Relaxed structures from a DFT study of Mn substituting for Al at the coincidence interface of NiAl(110) with O-terminated α-quartz SiO2(0001)

They can include metastable forms and reference structures, such as a clean host or a free molecule. Learned potentials proposed many of the starting structures, and made any amorphous part.

A periodic cell (Al91MnNi92O96Si40, net moment 5 μB), relaxed in r2SCAN with the first 54 atoms held:
320
Lattice="8.5906 0 0 0 20.2483 0 -0.2055 -1.1179 22.9978" pbc="T T T"
Al 0.323 1.729 0.011
Al 5.979 9.548 0.025
Al 0.394 13.598 -0.001
Ni 4.376 11.595 0.145
Ni 4.623 15.631 0.084
Ni 7.573 15.771 0.084
Al 6.074 5.73 0.183
Ni 1.766 19.882 0.2
Ni 4.412 19.917 0.238
Ni 7.407 20.069 0.189
Ni 7.306 3.6 0.286
Ni 2.131 4.267 0.263
Ni 1.568 7.398 0.301
Ni 7.726 11.599 0.334
Ni 4.506 3.777 0.377
Ni 7.671 7.635 0.387
Ni 3.167 9.546 0.438
Ni 1.755 11.624 0.533
O 2.204 10.683 20.132
Si 1.721 12.199 20.113
Si 6.151 -0.818 20.418
Si 1.805 7.101 20.401
Si 5.924 9.851 20.381
Si 6.051 14.707 20.443
Si 1.688 17.089 20.406
Si 5.831 4.633 20.533
Si 1.35 2.234 20.606
O 5.475 0.411 21.19
O 1.165 8.38 21.202
O 6.087 8.532 21.294
O 2.344 15.921 21.348
O 1.01 3.581 21.419
O 5.422 11.062 21.354
O 6.557 13.489 21.383
O 5.229 15.69 21.448
O 6.41 18.176 21.432
O 2.326 6.003 21.451
Al 2.36 9.73 21.535
O 0.728 17.831 21.503
O 6.87 3.853 21.569
O 1.46 12.817 21.64
O 1.416 0.973 21.668
O 4.889 5.296 21.715
Al -0.101 4.444 22.546
Al 3.287 5 22.596
Al 5.874 12.322 22.563
Al 5.809 16.915 22.613
Al 5.644 0.659 22.918
Al 0.334 8.46 22.94
Al 3.006 16.685 22.894
Al 0.069 16.781 22.876
Al 2.833 0.674 22.972
Al 2.891 12.56 22.989
Ni 1.487 14.754 22.977
Ni 4.696 13.733 1.827
Ni 4.661 17.791 1.837
Ni 7.375 17.813 1.772
Ni 7.423 13.738 1.913
Al 3.172 15.747 1.939
Ni 1.736 17.77 1.904
Ni 7.423 1.651 2.008
Al 0.363 3.656 2.034
Al 0.327 15.737 1.968
Al 6.058 15.762 1.974
Al 0.269 19.822 2.047
Ni 1.721 1.561 2.065
Ni 4.567 1.609 2.076
Ni 4.497 5.674 2.067
Ni 7.556 5.653 2.066
Al 3.198 7.737 2.057
Al 6.009 7.651 2.085
Ni 7.48 9.664 2.06
Al 6.047 11.711 2.068
Ni 1.757 13.708 2.095
Al 3.124 19.816 2.124
Al 6.003 19.864 2.062
Al 6.001 3.662 2.203
Ni 1.767 5.703 2.183
Ni 4.722 9.71 2.192
Al 3.117 3.594 2.252
Al 0.372 7.701 2.267
Ni 1.691 9.724 2.315
Al 0.283 11.719 2.319
Al 3.267 11.688 2.251
Al 0.271 17.769 3.92
Al 3.184 17.775 3.941
Al 6.032 13.75 4.042
Ni 1.75 15.75 3.955
Ni 4.618 15.777 3.971
Ni 7.457 15.754 3.999
Al 6.038 17.792 3.962
Al 0.281 1.594 4.094
Al 3.141 1.583 4.138
Al 6.036 1.597 4.112
Ni 7.494 3.621 4.112
Al 0.318 5.646 4.144
Al 6.034 5.638 4.109
Ni 7.443 7.65 4.108
Ni 4.609 7.655 4.084
Al 3.22 13.748 4.073
Al 0.295 13.753 4.106
Ni 1.686 19.81 4.078
Ni 4.6 19.808 4.065
Ni 7.459 19.812 4.068
Ni 1.683 3.614 4.178
Ni 4.592 3.614 4.171
Al 3.165 5.646 4.167
Ni 1.798 7.685 4.17
Al 0.288 9.705 4.223
Al 3.211 9.698 4.202
Al 6.069 9.689 4.164
Ni 1.768 11.72 4.246
Ni 4.666 11.712 4.216
Ni 7.426 11.745 4.225
Ni 1.72 17.792 5.891
Al 3.143 15.763 6.029
Al 6.027 15.768 6.037
Ni 4.572 17.807 5.996
Ni 7.493 17.762 5.978
Ni 4.607 1.613 6.143
Ni 7.491 5.649 6.14
Al 6.036 7.651 6.133
Ni 1.781 13.719 6.124
Ni 4.61 13.75 6.143
Ni 7.451 13.761 6.146
Al 0.358 15.735 6.056
Al 0.293 19.813 6.114
Al 3.135 19.829 6.082
Al 6.035 19.815 6.081
Ni 1.68 1.589 6.184
Ni 7.482 1.586 6.18
Al 0.302 3.628 6.214
Al 3.124 3.615 6.17
Al 6.069 3.607 6.178
Ni 4.611 5.61 6.157
Ni 1.714 5.667 6.181
Al 0.31 7.682 6.16
Al 3.197 7.666 6.158
Ni 1.741 9.721 6.226
Ni 4.637 9.68 6.215
Ni 7.467 9.701 6.185
Al 3.209 11.715 6.22
Al 6.049 11.741 6.246
Al 0.295 11.748 6.274
Ni 4.492 15.796 8.025
Ni 7.566 15.788 8.012
Al 0.355 17.782 7.957
Al 3.087 17.807 7.957
Al 6.032 17.773 7.96
Al 3.151 1.584 8.108
Ni 4.544 3.603 8.143
Al 3.158 5.639 8.147
Al 6.087 5.625 8.111
Ni 1.785 7.684 8.135
Ni 7.446 7.677 8.129
Ni 4.551 19.792 8.057
Ni 7.47 19.799 8.136
Al 6.04 1.533 8.156
Al 0.285 1.583 8.242
Al 0.284 5.687 8.229
Ni 4.608 7.652 8.157
Al 0.289 9.7 8.208
Al 3.195 9.672 8.197
Al 6.067 9.69 8.172
Mn 0.358 13.727 8.212
Al 3.201 13.731 8.186
Al 5.969 13.833 8.21
Ni 1.721 19.842 8.226
Ni 1.723 3.627 8.303
Ni 7.547 3.61 8.27
Ni 1.831 11.711 8.284
Ni 4.624 11.701 8.272
Ni 1.795 15.734 8.276
Ni 7.36 11.755 8.371
Ni 6.072 15.836 9.848
Ni 4.555 17.755 9.763
Ni 7.472 17.827 9.793
Ni 4.561 1.584 9.999
Ni 1.772 5.647 10.031
Ni 4.669 5.694 9.965
Ni 4.683 9.636 10.03
Ni 7.425 13.813 9.975
Ni 1.685 17.811 9.956
Ni 1.836 1.584 10.06
Ni 7.375 1.641 10.145
Al 5.97 3.601 10.076
Ni 7.398 5.592 10.146
Ni 0.324 7.629 10.063
Ni 7.448 9.598 10.1
Ni 1.722 9.697 10.059
Al 6.087 7.657 10.227
Ni 1.863 13.644 10.151
Ni 5.922 19.728 10.175
Al 0.129 -0.391 10.344
Al 0.309 11.768 10.309
Al 0.248 15.843 10.296
Al 3.301 -0.503 10.434
Al 3.144 7.665 10.417
Al 3.264 11.598 10.37
Al 3.303 15.818 10.354
Al 3.248 3.667 10.497
Al 0.394 3.582 10.61
Al 6.043 11.712 10.588
O 4.579 12.332 11.645
O 3.167 14.527 11.645
O 7.651 11.299 11.695
Al 6.008 17.514 11.661
O 0.197 15.341 12.01
Al 5.541 0.889 12.09
Al 0.944 8.028 12.21
Al 1.367 18.366 12.178
O 0.32 -0.426 12.314
O 3.636 4.14 12.268
O 0.649 4.183 12.312
Al 5.27 5.389 12.287
O 7.077 5.591 12.3
O 2.772 7.949 12.291
O 2.916 19.206 12.543
O 7.115 1.446 12.641
Si 3.956 13.506 12.656
O 4.615 17.17 12.69
O 7.237 17.378 12.89
O 0.485 9.43 13.098
O 4.458 1.72 13.163
Si 8.356 5.185 13.181
O 4.99 6.84 13.167
Si 8.165 10.729 13.178
Si 8.215 16.18 13.228
Si 8.283 0.656 13.383
Si 4.027 18.431 13.439
Si 4.015 3.178 13.524
Si 3.831 7.83 13.542
O 5.137 14.282 13.473
O 0.634 6.606 13.693
O 2.967 12.722 13.711
O 0.997 17.232 13.675
O 5.243 19.514 13.73
O 0.413 11.965 13.822
O 0.8 1.692 13.933
O 5.301 4.184 13.949
O 4.429 9.271 13.982
O 6.822 10.401 13.992
O 7.57 15.183 14.34
O 7.802 4.593 14.603
O 7.657 -0.164 14.654
O 2.93 3.092 14.713
Si 1.768 12.182 14.69
O 2.989 7.197 14.771
Si 6.094 14.598 14.76
O 3.3 17.932 14.804
Si 5.716 9.66 14.884
Si 6.162 -0.583 15.096
Si 1.821 17.386 15.132
Si 1.732 2.099 15.182
Si 6.325 4.404 15.229
Si 1.459 6.944 15.161
O 2.04 10.773 15.463
O 6.25 13.199 15.544
O 6.296 8.319 15.593
O 1.726 15.912 15.694
O 2.223 0.699 15.821
O 0.941 8.314 15.845
O 1.517 13.301 15.83
O 5.45 15.698 15.767
O 6.136 18.265 15.858
O 5.468 0.567 15.98
O 5.849 5.711 16.03
O 5.289 10.728 16.006
O 6.229 3.091 16.131
O 1.407 5.655 16.113
O 1.149 18.486 16.085
O 0.976 2.978 16.314
Si 1.546 9.669 16.557
Si 5.73 12.136 16.65
Si 6.06 7.172 16.704
Si 1.575 14.652 16.692
Si 5.757 16.961 16.737
Si 1.709 -0.433 16.853
Si 5.677 1.822 16.964
Si 1.238 4.37 17.094
O 2.83 9.263 17.442
O 4.397 12.657 17.386
O 0.362 10.263 17.487
O 0.202 14.78 17.537
O 4.255 2.204 17.632
O 7.391 7.072 17.628
O 4.762 7.499 17.595
O 2.879 14.738 17.635
O 4.409 17.213 17.604
O 0.464 0.123 17.692
O 6.927 11.94 17.696
O 7.057 16.726 17.672
O 2.983 -0.813 17.751
O -0.116 4.641 17.946
O 2.578 4.223 18.025
O 6.757 1.431 18.075
Si 3.864 8.545 18.445
Si 3.844 13.733 18.444
Si 8.053 11.139 18.515
Si 8.145 15.893 18.524
Si 3.873 18.388 18.595
Si 3.602 3.173 18.746
Si 7.952 5.989 18.686
Si 8.042 0.759 18.763
O 0.806 16.75 19.088
O 4.818 9.604 19.2
O 0.372 12.283 19.233
O 5.11 14.417 19.159
O 5.21 19.066 19.155
O 0.651 6.566 19.432
O 0.183 1.96 19.544
O 4.848 3.884 19.507
O 3.05 7.688 19.556
O 7.331 10.213 19.628
O 2.93 13.096 19.585
O 6.741 5.65 19.696
O 7.592 -0.4 19.784
O 2.768 2.322 19.833
O 7.418 15.315 19.832
O 2.963 17.905 19.832

A periodic cell (Al91MnNi92O96Si40, net moment 4.4 μB), relaxed in r2SCAN with the first 54 atoms held:
320
Lattice="8.5906 0 0 0 20.2483 0 -0.2055 -1.1179 22.9978" pbc="T T T"
Al 0.323 1.729 0.011
Al 5.979 9.548 0.025
Al 0.394 13.598 -0.001
Ni 4.376 11.595 0.145
Ni 4.623 15.631 0.084
Ni 7.573 15.771 0.084
Al 6.074 5.73 0.183
Ni 1.766 19.882 0.2
Ni 4.412 19.917 0.238
Ni 7.407 20.069 0.189
Ni 7.306 3.6 0.286
Ni 2.131 4.267 0.263
Ni 1.568 7.398 0.301
Ni 7.726 11.599 0.334
Ni 4.506 3.777 0.377
Ni 7.671 7.635 0.387
Ni 3.167 9.546 0.438
Ni 1.755 11.624 0.533
O 2.204 10.683 20.132
Si 1.721 12.199 20.113
Si 6.151 -0.818 20.418
Si 1.805 7.101 20.401
Si 5.924 9.851 20.381
Si 6.051 14.707 20.443
Si 1.688 17.089 20.406
Si 5.831 4.633 20.533
Si 1.35 2.234 20.606
O 5.475 0.411 21.19
O 1.165 8.38 21.202
O 6.087 8.532 21.294
O 2.344 15.921 21.348
O 1.01 3.581 21.419
O 5.422 11.062 21.354
O 6.557 13.489 21.383
O 5.229 15.69 21.448
O 6.41 18.176 21.432
O 2.326 6.003 21.451
Al 2.36 9.73 21.535
O 0.728 17.831 21.503
O 6.87 3.853 21.569
O 1.46 12.817 21.64
O 1.416 0.973 21.668
O 4.889 5.296 21.715
Al -0.101 4.444 22.546
Al 3.287 5 22.596
Al 5.874 12.322 22.563
Al 5.809 16.915 22.613
Al 5.644 0.659 22.918
Al 0.334 8.46 22.94
Al 3.006 16.685 22.894
Al 0.069 16.781 22.876
Al 2.833 0.674 22.972
Al 2.891 12.56 22.989
Ni 1.487 14.754 22.977
Ni 4.698 13.738 1.827
Ni 4.662 17.794 1.832
Ni 7.375 17.817 1.772
Ni 7.425 13.741 1.922
Al 3.175 15.749 1.945
Ni 1.736 17.771 1.9
Ni 7.422 1.655 2
Al 0.364 3.662 2.029
Al 0.329 15.738 1.971
Al 6.058 15.764 1.978
Al 0.271 19.826 2.038
Ni 1.723 1.563 2.057
Ni 4.564 1.613 2.067
Ni 4.496 5.678 2.066
Ni 7.556 5.659 2.067
Al 3.198 7.741 2.057
Al 6.008 7.656 2.084
Ni 7.48 9.669 2.057
Al 6.047 11.716 2.07
Ni 1.758 13.711 2.101
Al 3.123 19.817 2.117
Al 6 19.868 2.052
Al 3.116 3.6 2.248
Al 6.001 3.669 2.2
Ni 1.766 5.708 2.181
Ni 4.721 9.716 2.189
Al 0.372 7.709 2.266
Ni 1.692 9.73 2.313
Al 0.283 11.726 2.32
Al 3.269 11.699 2.252
Al 0.27 17.777 3.916
Al 3.183 17.781 3.939
Ni 1.751 15.76 3.966
Ni 4.621 15.785 3.989
Ni 7.457 15.761 4.004
Al 6.042 17.798 3.952
Ni 4.598 19.815 4.049
Ni 7.459 19.824 4.043
Al 0.283 1.605 4.074
Al 3.14 1.59 4.126
Al 6.033 1.609 4.093
Ni 7.496 3.631 4.103
Al 6.034 5.649 4.106
Al 0.317 5.658 4.142
Ni 4.609 7.664 4.083
Ni 7.442 7.66 4.108
Al 0.297 13.762 4.117
Al 3.219 13.762 4.089
Al 6.03 13.761 4.054
Ni 1.687 19.817 4.066
Ni 1.683 3.625 4.17
Ni 4.588 3.623 4.164
Al 3.163 5.659 4.164
Ni 1.797 7.696 4.169
Al 0.286 9.715 4.218
Al 3.214 9.709 4.201
Al 6.066 9.702 4.162
Ni 1.775 11.73 4.242
Ni 4.663 11.727 4.22
Ni 7.422 11.759 4.223
Ni 1.71 17.817 5.882
Ni 4.6 17.819 5.969
Ni 7.488 17.775 5.978
Al 6.046 19.835 6.048
Ni 4.604 1.637 6.116
Ni 7.485 1.613 6.143
Ni 7.49 5.67 6.142
Al 6.031 7.674 6.132
Al 0.357 15.767 6.054
Al 3.139 15.796 6.061
Al 6.032 15.775 6.055
Al 0.285 19.829 6.088
Al 3.135 19.829 6.077
Ni 1.677 1.607 6.157
Al 3.12 3.639 6.158
Al 6.067 3.635 6.161
Al 0.304 3.654 6.199
Ni 4.608 5.633 6.153
Ni 1.714 5.694 6.179
Al 0.308 7.705 6.16
Al 3.198 7.69 6.155
Ni 1.745 9.738 6.22
Ni 4.636 9.709 6.223
Ni 7.461 9.718 6.18
Al 0.297 11.748 6.248
Al 3.206 11.74 6.223
Al 6.051 11.765 6.249
Ni 1.771 13.741 6.155
Ni 4.61 13.768 6.166
Ni 7.464 13.773 6.183
Al 6.019 17.791 7.948
Ni 7.589 15.795 8.036
Al 0.368 17.804 7.965
Mn 3.087 17.833 7.974
Ni 4.6 19.846 8.004
Al 3.143 1.613 8.08
Al 6.048 1.579 8.108
Ni 4.541 3.64 8.124
Al 3.156 5.672 8.143
Al 6.083 5.661 8.107
Ni 1.788 7.718 8.131
Ni 7.438 7.713 8.129
Ni 4.492 15.806 8.055
Ni 7.467 19.829 8.108
Ni 1.676 -0.365 8.178
Al 0.278 1.62 8.208
Ni 7.546 3.653 8.244
Al 0.282 5.723 8.225
Ni 4.605 7.686 8.157
Al 0.287 9.725 8.205
Al 3.189 9.71 8.195
Al 6.069 9.73 8.176
Al 0.364 13.76 8.172
Al 3.213 13.75 8.212
Ni 1.72 3.664 8.289
Ni 4.63 11.731 8.273
Ni 1.794 11.754 8.271
Al 5.968 13.858 8.256
Ni 1.776 15.731 8.33
Ni 7.398 11.809 8.361
Ni 4.579 17.805 9.774
Ni 7.439 17.874 9.79
Ni 4.581 1.648 9.947
Ni 6.073 15.876 9.857
Ni 1.807 1.634 10.031
Ni 1.767 5.678 10.027
Ni 4.664 5.73 9.961
Ni 4.671 9.67 10.028
Ni 7.496 13.845 9.973
Ni 1.661 17.883 9.99
Ni 7.367 1.681 10.09
Al 5.975 3.646 10.058
Ni 7.4 5.629 10.145
Ni 0.322 7.657 10.058
Ni 7.447 9.632 10.1
Ni 1.72 9.73 10.057
Ni 1.799 13.674 10.132
Ni 5.925 -0.462 10.154
Al 3.276 -0.422 10.156
Al 6.082 7.69 10.227
Al 0.303 11.774 10.332
Al 0.23 15.937 10.31
Al 0.099 -0.352 10.365
Al 3.135 7.699 10.421
Al 3.249 11.639 10.357
Al 3.284 15.879 10.386
Al 3.244 3.702 10.481
Al 0.383 3.614 10.609
Al 6.034 11.765 10.569
O 4.556 12.374 11.628
O 7.624 11.299 11.695
O 3.133 14.565 11.651
Al 5.996 17.612 11.694
Al 5.541 0.971 12.026
O 0.114 15.331 11.978
Al 0.929 8.016 12.214
Al 1.339 18.409 12.241
O 0.234 -0.411 12.303
O 3.636 4.14 12.258
O 0.639 4.182 12.317
Al 5.256 5.38 12.288
O 7.064 5.585 12.302
O 2.756 7.952 12.297
O 4.513 17.214 12.56
O 7.069 1.483 12.712
Si 3.921 13.532 12.653
O 7.165 17.339 12.948
O 2.742 19.179 12.921
O 4.414 1.698 13.127
O 0.451 9.417 13.091
Si 8.34 5.178 13.187
O 4.974 6.832 13.163
Si 8.136 10.72 13.177
Si 8.173 16.15 13.237
Si 8.232 0.655 13.414
Si 3.997 3.161 13.511
Si 3.816 7.819 13.546
O 5.096 14.298 13.482
Si 3.956 18.345 13.535
O 0.619 6.6 13.696
O 2.933 12.729 13.696
O 0.952 17.163 13.683
O 0.391 11.95 13.822
O 5.193 19.391 13.823
O 5.29 4.159 13.944
O 0.775 1.662 13.962
O 4.412 9.257 13.993
O 6.796 10.393 13.993
O 7.553 15.117 14.329
O 7.786 4.587 14.607
O 7.622 -0.197 14.668
O 2.91 3.089 14.696
Si 1.75 12.166 14.684
O 2.977 7.175 14.771
Si 6.073 14.57 14.765
Si 5.705 9.636 14.89
O 3.359 17.614 14.873
Si 6.136 -0.627 15.136
Si 1.798 17.31 15.136
Si 1.725 2.09 15.187
Si 6.308 4.384 15.228
Si 1.447 6.931 15.165
O 2.038 10.752 15.444
O 6.206 13.155 15.527
O 6.294 8.287 15.578
O 0.935 8.305 15.845
O 1.496 13.262 15.843
O 5.465 15.67 15.789
O 1.544 15.885 15.769
O 2.252 0.722 15.854
O 5.447 0.551 15.989
O 5.827 5.689 16.031
O 5.286 10.684 16.033
O 6.155 18.255 15.962
O 1.185 18.512 16
O 6.221 3.074 16.132
O 1.393 5.648 16.122
O 0.967 2.975 16.315
Si 1.548 9.66 16.552
Si 6.055 7.15 16.699
Si 5.722 12.103 16.656
Si 1.543 14.598 16.729
Si 1.737 -0.451 16.834
Si 5.775 16.918 16.777
Si 5.681 1.8 16.968
Si 1.236 4.358 17.101
O 2.834 9.255 17.435
O 4.398 12.615 17.414
O 0.371 10.257 17.488
O 7.39 7.048 17.615
O 4.766 7.495 17.597
O 0.214 14.665 17.646
O 2.898 14.712 17.597
O 0.499 0.073 17.709
O 4.27 2.185 17.656
O 6.938 11.93 17.684
O 7.096 16.653 17.671
O 4.446 17.143 17.681
O 3.013 19.372 17.708
O 2.583 4.21 18.02
O -0.11 4.627 17.967
O 6.788 1.407 18.052
Si 3.866 8.542 18.444
Si 3.85 13.722 18.441
Si 8.056 11.13 18.513
Si 8.166 15.845 18.554
Si 3.888 18.359 18.604
Si 7.954 5.982 18.688
Si 8.065 0.735 18.755
Si 3.607 3.166 18.75
O 0.826 16.726 19.084
O 4.815 9.602 19.202
O 0.366 12.269 19.245
O 5.121 14.406 19.153
O 5.211 19.07 19.157
O 0.65 6.571 19.43
O 0.198 1.946 19.532
O 4.85 3.888 19.506
O 3.05 7.687 19.556
O 7.329 10.204 19.623
O 2.92 13.111 19.585
O 6.744 5.654 19.703
O 7.597 -0.404 19.791
O 2.775 2.327 19.848
O 2.959 17.921 19.846
O 7.426 15.331 19.88

A periodic cell (Al91MnNi92O96Si40, net moment 4.7 μB), relaxed in r2SCAN with the first 54 atoms held:
320
Lattice="8.5906 0 0 0 20.2483 0 -0.2055 -1.1179 22.9978" pbc="T T T"
Al 0.323 1.729 0.011
Al 5.979 9.548 0.025
Al 0.394 13.598 -0.001
Ni 4.376 11.595 0.145
Ni 4.623 15.631 0.084
Ni 7.573 15.771 0.084
Al 6.074 5.73 0.183
Ni 1.766 19.882 0.2
Ni 4.412 19.917 0.238
Ni 7.407 20.069 0.189
Ni 7.306 3.6 0.286
Ni 2.131 4.267 0.263
Ni 1.568 7.398 0.301
Ni 7.726 11.599 0.334
Ni 4.506 3.777 0.377
Ni 7.671 7.635 0.387
Ni 3.167 9.546 0.438
Ni 1.755 11.624 0.533
O 2.204 10.683 20.132
Si 1.721 12.199 20.113
Si 6.151 -0.818 20.418
Si 1.805 7.101 20.401
Si 5.924 9.851 20.381
Si 6.051 14.707 20.443
Si 1.688 17.089 20.406
Si 5.831 4.633 20.533
Si 1.35 2.234 20.606
O 5.475 0.411 21.19
O 1.165 8.38 21.202
O 6.087 8.532 21.294
O 2.344 15.921 21.348
O 1.01 3.581 21.419
O 5.422 11.062 21.354
O 6.557 13.489 21.383
O 5.229 15.69 21.448
O 6.41 18.176 21.432
O 2.326 6.003 21.451
Al 2.36 9.73 21.535
O 0.728 17.831 21.503
O 6.87 3.853 21.569
O 1.46 12.817 21.64
O 1.416 0.973 21.668
O 4.889 5.296 21.715
Al -0.101 4.444 22.546
Al 3.287 5 22.596
Al 5.874 12.322 22.563
Al 5.809 16.915 22.613
Al 5.644 0.659 22.918
Al 0.334 8.46 22.94
Al 3.006 16.685 22.894
Al 0.069 16.781 22.876
Al 2.833 0.674 22.972
Al 2.891 12.56 22.989
Ni 1.487 14.754 22.977
Ni 4.699 13.733 1.825
Ni 4.663 17.79 1.834
Ni 7.372 17.812 1.766
Ni 7.427 13.738 1.924
Al 3.179 15.745 1.944
Ni 1.739 17.769 1.903
Ni 7.423 1.649 2.009
Al 0.364 3.654 2.034
Al 0.326 15.736 1.97
Al 6.058 15.76 1.981
Al 0.266 19.821 2.047
Ni 1.721 1.556 2.065
Ni 4.57 1.607 2.078
Ni 4.498 5.672 2.068
Ni 7.557 5.652 2.066
Al 6.009 7.65 2.084
Al 3.2 7.735 2.055
Ni 7.481 9.664 2.059
Al 6.047 11.711 2.067
Ni 1.758 13.709 2.097
Al 3.129 19.814 2.126
Al 6.004 19.862 2.064
Al 6.003 3.66 2.202
Ni 1.769 5.702 2.183
Ni 4.722 9.709 2.191
Al 3.269 11.689 2.249
Al 3.117 3.592 2.25
Al 0.373 7.7 2.266
Ni 1.692 9.722 2.312
Al 0.285 11.719 2.318
Al 0.268 17.769 3.91
Al 3.192 17.773 3.937
Ni 1.754 15.749 3.952
Ni 4.629 15.772 3.997
Ni 7.451 15.751 4.013
Al 6.04 17.789 3.964
Al 0.281 1.593 4.091
Al 3.143 1.581 4.135
Al 6.039 1.594 4.114
Ni 7.496 3.62 4.112
Al 0.32 5.645 4.144
Al 6.036 5.637 4.107
Ni 7.444 7.648 4.106
Ni 4.61 7.652 4.081
Al 3.222 13.747 4.077
Al 0.297 13.751 4.11
Al 6.033 13.751 4.054
Ni 1.685 19.81 4.071
Ni 4.611 19.807 4.077
Ni 7.454 19.813 4.077
Ni 1.684 3.612 4.178
Ni 4.594 3.612 4.168
Al 3.165 5.643 4.167
Ni 1.801 7.682 4.168
Al 0.289 9.701 4.217
Al 3.215 9.696 4.199
Al 6.068 9.687 4.16
Ni 1.777 11.718 4.239
Ni 4.666 11.712 4.215
Ni 7.423 11.743 4.216
Ni 1.721 17.797 5.867
Al 0.361 15.745 6.039
Al 3.141 15.757 6.032
Ni 4.564 17.801 5.989
Ni 7.509 17.759 5.962
Ni 4.613 1.615 6.134
Ni 7.491 5.652 6.139
Al 6.034 7.651 6.13
Ni 1.772 13.713 6.145
Al 6.036 15.781 6.094
Al 0.295 19.817 6.114
Al 3.136 19.832 6.074
Al 6.041 19.793 6.123
Ni 1.681 1.592 6.174
Ni 7.482 1.587 6.176
Al 0.302 3.631 6.213
Al 3.127 3.617 6.165
Al 6.072 3.607 6.176
Ni 4.615 5.61 6.153
Ni 1.715 5.666 6.184
Al 0.313 7.682 6.158
Al 3.2 7.665 6.155
Ni 1.75 9.716 6.219
Ni 4.639 9.684 6.217
Ni 7.463 9.694 6.177
Al 0.297 11.723 6.241
Al 3.212 11.716 6.218
Al 6.053 11.742 6.243
Ni 4.617 13.75 6.151
Ni 7.463 13.752 6.172
Al 0.362 17.781 7.933
Al 3.078 17.802 7.928
Mn 6.05 17.773 8.037
Al 3.153 1.594 8.097
Ni 4.549 3.605 8.139
Al 3.164 5.644 8.143
Al 6.087 5.629 8.109
Ni 1.79 7.689 8.132
Ni 7.443 7.678 8.124
Ni 7.639 15.749 8.051
Ni 4.45 15.784 8.058
Ni 4.514 19.803 8.072
Ni 1.727 -0.4 8.214
Al 6.042 1.526 8.156
Al 0.294 1.602 8.239
Al 0.284 5.691 8.231
Ni 4.611 7.657 8.154
Al 0.289 9.698 8.198
Al 3.196 9.681 8.193
Al 6.074 9.699 8.17
Al 0.372 13.716 8.157
Al 3.216 13.716 8.196
Al 5.962 13.848 8.241
Ni 7.518 19.826 8.174
Ni 1.728 3.636 8.3
Ni 7.544 3.615 8.268
Ni 1.803 11.72 8.262
Ni 4.637 11.706 8.268
Ni 1.78 15.7 8.273
Ni 7.39 11.78 8.355
Ni 6.09 15.905 9.816
Ni 4.441 17.754 9.789
Ni 7.608 17.863 9.841
Ni 7.496 13.819 9.945
Ni 4.559 1.587 9.996
Ni 1.782 5.658 10.028
Ni 4.668 5.702 9.965
Ni 4.683 9.645 10.024
Ni 1.693 17.808 9.95
Ni 1.85 1.607 10.055
Ni 7.375 1.647 10.148
Al 5.969 3.605 10.076
Ni 7.395 5.597 10.146
Ni 0.323 7.633 10.059
Ni 7.453 9.603 10.092
Ni 1.717 9.705 10.051
Ni 1.798 13.641 10.108
Al 6.088 7.664 10.223
Ni 5.912 19.698 10.154
Al 0.193 -0.332 10.35
Al 0.303 11.748 10.324
Al 0.272 15.844 10.318
Al 3.144 7.678 10.418
Al 3.258 11.609 10.351
Al 3.269 15.786 10.355
Al 3.28 -0.475 10.457
Al 3.253 3.678 10.498
Al 0.397 3.594 10.606
Al 6.043 11.728 10.571
O 4.572 12.344 11.63
Al 6.013 17.556 11.621
O 7.633 11.313 11.704
O 3.146 14.527 11.661
O 0.185 15.321 12.021
Al 5.531 0.896 12.074
Al 0.94 8.041 12.205
Al 1.345 18.357 12.174
O 0.326 -0.417 12.316
O 3.639 4.143 12.27
O 0.647 4.189 12.309
Al 5.266 5.394 12.287
O 7.073 5.593 12.301
O 2.767 7.958 12.293
O 2.899 19.196 12.542
O 7.117 1.441 12.607
O 4.625 17.18 12.649
Si 3.944 13.504 12.656
O 7.242 17.389 12.854
O 0.468 9.435 13.098
O 4.472 1.725 13.173
Si 8.353 5.189 13.181
O 4.986 6.847 13.163
Si 8.151 10.737 13.182
Si 8.198 16.182 13.223
Si 8.275 0.662 13.377
Si 4.022 18.419 13.423
Si 4.016 3.181 13.527
Si 3.826 7.835 13.543
O 5.124 14.279 13.476
O 0.629 6.609 13.693
O 2.963 12.709 13.71
O 0.984 17.227 13.671
O 5.227 19.509 13.732
O 0.405 11.968 13.828
O 0.782 1.702 13.938
O 5.297 4.191 13.954
O 4.422 9.274 13.988
O 6.812 10.408 14
O 7.547 15.201 14.342
O 7.638 -0.157 14.643
O 7.801 4.593 14.602
O 2.923 3.093 14.708
Si 1.764 12.178 14.692
O 2.986 7.196 14.771
Si 6.078 14.598 14.763
O 3.303 17.897 14.783
Si 5.71 9.661 14.89
Si 6.148 -0.586 15.093
Si 1.819 17.376 15.123
Si 1.725 2.103 15.181
Si 6.325 4.404 15.231
Si 1.455 6.943 15.16
O 2.036 10.767 15.463
O 6.246 13.198 15.544
O 6.293 8.317 15.594
O 1.713 15.906 15.692
O 2.218 0.701 15.815
O 0.938 8.312 15.846
O 1.518 13.296 15.834
O 5.434 15.693 15.774
O 6.136 18.258 15.852
O 5.459 0.56 15.986
O 5.852 5.709 16.037
O 5.284 10.726 16.016
O 6.229 3.086 16.126
O 1.406 5.655 16.113
O 1.158 18.487 16.071
O 0.976 2.979 16.319
Si 1.542 9.667 16.558
Si 6.06 7.172 16.707
Si 5.728 12.137 16.652
Si 1.571 14.649 16.694
Si 5.753 16.96 16.738
Si 1.709 -0.433 16.847
Si 5.674 1.819 16.963
Si 1.237 4.372 17.096
O 2.827 9.262 17.443
O 4.395 12.66 17.387
O 0.359 10.263 17.488
O 0.199 14.776 17.54
O 4.254 2.206 17.632
O 7.39 7.076 17.631
O 4.76 7.499 17.596
O 2.877 14.74 17.635
O 4.406 17.218 17.604
O 2.981 -0.81 17.748
O 0.46 0.117 17.685
O 6.926 11.943 17.697
O 7.055 16.722 17.669
O -0.118 4.643 17.947
O 2.577 4.226 18.027
O 6.757 1.431 18.073
Si 3.863 8.546 18.446
Si 3.842 13.736 18.445
Si 8.051 11.14 18.515
Si 8.143 15.892 18.524
Si 3.871 18.392 18.595
Si 3.601 3.175 18.747
Si 7.951 5.991 18.687
Si 8.042 0.757 18.759
O 0.805 16.75 19.087
O 4.818 9.604 19.2
O 0.372 12.283 19.234
O 5.109 14.419 19.159
O 5.208 19.069 19.155
O 0.652 6.566 19.432
O 0.187 1.956 19.54
O 4.848 3.885 19.506
O 3.05 7.688 19.558
O 7.331 10.213 19.628
O 2.929 13.098 19.585
O 6.741 5.652 19.698
O 7.592 -0.4 19.782
O 2.769 2.324 19.835
O 7.417 15.316 19.833
O 2.96 17.908 19.832
